Relaxed crystal structures

TaNb (Cmme), relaxed in r2SCAN:
{"group": "Cmme", "cell": {"a": 3.301, "b": 4.668, "c": 9.366}, "sites": [["Nb", "4g", 0, 0.25, 0.1258], ["Ta", "4g", 0, 0.25, 0.6242]]}
